Relaxed surfaces of NiZn (P4/mmm)

Miller indices refer to the conventional cell with roughly a = 2.7 Å, c = 3.2 Å. A slab's termination, or an adsorbate's site, needn't be the most stable one. Unless it was free, the lattice is the bulk crystal's, which may come from another functional.

A (101) slab (5 Ni and 5 Zn atoms), relaxed in r2SCAN:
10
Lattice="2.6915 0 0 0 4.1752 0 0 0 22.2105" pbc="T T F"
Zn 1.346 2.159 6.88
Ni 0 0.07 7.111
Ni 0 2.494 9.013
Zn 1.346 0.422 9.083
Ni 0 0.705 11.105
Zn 1.346 2.793 11.105
Zn 1.346 0.988 13.127
Ni 0 3.092 13.198
Ni 0 1.341 15.099
Zn 1.346 3.426 15.331

A (101) slab with C added as an adsorbate (1 C, 20 Ni and 20 Zn atoms), relaxed in r2SCAN with the first 24 atoms held:
41
Lattice="5.383 4.1752 0 -5.383 4.1752 0 0 0 22.2105" pbc="T T F"
Zn -1.346 2.159 5.63
Zn 1.346 2.159 5.63
Zn -1.346 6.335 5.63
Zn 1.346 6.335 5.63
Ni 0 0.07 5.861
Ni -2.691 4.245 5.861
Ni 0 4.245 5.861
Ni 2.691 4.245 5.861
Ni -2.691 2.494 7.763
Ni 0 2.494 7.763
Ni 2.691 2.494 7.763
Zn -4.037 4.597 7.833
Zn -1.346 4.597 7.833
Zn 1.346 4.597 7.833
Zn 4.037 4.597 7.833
Ni 0 6.669 7.763
Ni 0 0.705 9.855
Zn -1.346 2.793 9.855
Zn 1.346 2.793 9.855
Ni -2.691 4.88 9.855
Ni 0 4.88 9.855
Ni 2.691 4.88 9.855
Zn -1.346 6.968 9.855
Zn 1.346 6.968 9.855
Zn 1.346 1.045 11.859
Zn -1.336 1.057 11.863
Zn -1.355 5.232 11.863
Zn 1.346 5.25 11.922
Ni -2.687 3.158 11.957
Ni 0.015 3.171 11.954
Ni 2.677 3.171 11.954
Ni -0.004 7.333 11.957
Ni 0.056 1.495 13.825
Ni -2.748 5.671 13.825
Ni -0.199 5.697 13.955
Ni 2.89 5.697 13.955
Zn -1.338 3.597 14.074
Zn 1.346 3.582 14.14
Zn 4.03 3.597 14.074
Zn -4.037 3.572 14.164
C 1.346 5.656 14.73

A (101) slab with C added as an adsorbate (1 C, 20 Ni and 20 Zn atoms), relaxed in r2SCAN with the first 24 atoms held:
41
Lattice="5.383 4.1752 0 -5.383 4.1752 0 0 0 22.2105" pbc="T T F"
Zn -1.346 2.159 5.63
Zn 1.346 2.159 5.63
Zn -1.346 6.335 5.63
Zn 1.346 6.335 5.63
Ni 0 0.07 5.861
Ni -2.691 4.245 5.861
Ni 0 4.245 5.861
Ni 2.691 4.245 5.861
Ni -2.691 2.494 7.763
Ni 0 2.494 7.763
Ni 2.691 2.494 7.763
Zn -4.037 4.597 7.833
Zn -1.346 4.597 7.833
Zn 1.346 4.597 7.833
Zn 4.037 4.597 7.833
Ni 0 6.669 7.763
Ni 0 0.705 9.855
Zn -1.346 2.793 9.855
Zn 1.346 2.793 9.855
Ni -2.691 4.88 9.855
Ni 0 4.88 9.855
Ni 2.691 4.88 9.855
Zn -1.346 6.968 9.855
Zn 1.346 6.968 9.855
Zn -1.371 1.064 11.858
Zn 1.371 1.064 11.858
Zn -1.329 5.212 11.881
Zn 1.329 5.212 11.881
Ni 0 3.123 11.959
Ni -2.694 3.151 11.97
Ni 2.694 3.151 11.97
Ni 0 7.371 12.014
Ni 0 1.001 13.863
Ni -2.673 5.48 13.855
Ni 2.673 5.48 13.855
Ni 0 5.711 13.914
C 0 7.524 13.871
Zn -1.239 3.371 14.064
Zn 1.239 3.371 14.064
Zn -3.57 3.408 14.654
Zn 3.57 3.408 14.654

A (101) slab with O added as an adsorbate (20 Ni, 1 O and 20 Zn atoms), relaxed in r2SCAN with the first 24 atoms held:
41
Lattice="5.383 4.1752 0 -5.383 4.1752 0 0 0 22.2105" pbc="T T F"
Zn -1.346 2.159 5.63
Zn 1.346 2.159 5.63
Zn -1.346 6.335 5.63
Zn 1.346 6.335 5.63
Ni 0 0.07 5.861
Ni -2.691 4.245 5.861
Ni 0 4.245 5.861
Ni 2.691 4.245 5.861
Ni -2.691 2.494 7.763
Ni 0 2.494 7.763
Ni 2.691 2.494 7.763
Zn -4.037 4.597 7.833
Zn -1.346 4.597 7.833
Zn 1.346 4.597 7.833
Zn 4.037 4.597 7.833
Ni 0 6.669 7.763
Ni 0 0.705 9.855
Zn -1.346 2.793 9.855
Zn 1.346 2.793 9.855
Ni -2.691 4.88 9.855
Ni 0 4.88 9.855
Ni 2.691 4.88 9.855
Zn -1.346 6.968 9.855
Zn 1.346 6.968 9.855
Ni -0.01 3.122 11.938
Ni 2.701 3.122 11.938
Zn -4.037 5.193 11.904
Zn -1.384 5.188 11.88
Zn 1.346 5.185 11.867
Zn 4.075 5.188 11.88
Ni -2.713 3.107 11.954
Ni 0.021 7.283 11.954
Ni -0.046 5.522 13.819
Ni 2.738 5.522 13.819
Ni 0.015 1.394 13.96
Zn -1.334 3.442 14.044
Zn 4.026 3.442 14.044
Zn 1.346 3.535 14.05
Ni -2.707 5.569 13.96
Zn -4.037 3.27 14.199
O -4.037 4.982 15.089

A (101) slab with O added as an adsorbate (20 Ni, 1 O and 20 Zn atoms), relaxed in r2SCAN with the first 24 atoms held:
41
Lattice="5.383 4.1752 0 -5.383 4.1752 0 0 0 22.2105" pbc="T T F"
Zn -1.346 2.159 5.63
Zn 1.346 2.159 5.63
Zn -1.346 6.335 5.63
Zn 1.346 6.335 5.63
Ni 0 0.07 5.861
Ni -2.691 4.245 5.861
Ni 0 4.245 5.861
Ni 2.691 4.245 5.861
Ni -2.691 2.494 7.763
Ni 0 2.494 7.763
Ni 2.691 2.494 7.763
Zn -4.037 4.597 7.833
Zn -1.346 4.597 7.833
Zn 1.346 4.597 7.833
Zn 4.037 4.597 7.833
Ni 0 6.669 7.763
Ni 0 0.705 9.855
Zn -1.346 2.793 9.855
Zn 1.346 2.793 9.855
Ni -2.691 4.88 9.855
Ni 0 4.88 9.855
Ni 2.691 4.88 9.855
Zn -1.346 6.968 9.855
Zn 1.346 6.968 9.855
Ni 2.694 3.097 11.912
Zn -4.063 5.174 11.872
Zn -1.346 5.172 11.88
Zn 1.371 5.174 11.872
Zn 4.037 5.173 11.906
Ni -0.002 7.272 11.912
Ni -2.674 3.108 11.982
Ni -0.017 3.108 11.982
Ni -2.733 5.471 13.824
Ni 0.042 5.471 13.824
Ni 0.033 1.307 13.953
Zn 4.037 3.295 14.02
Zn -4.065 3.4 14.043
Zn 1.373 3.4 14.043
Ni 2.658 5.482 13.953
Zn -1.346 3.531 14.269
O -1.346 1.737 15.066
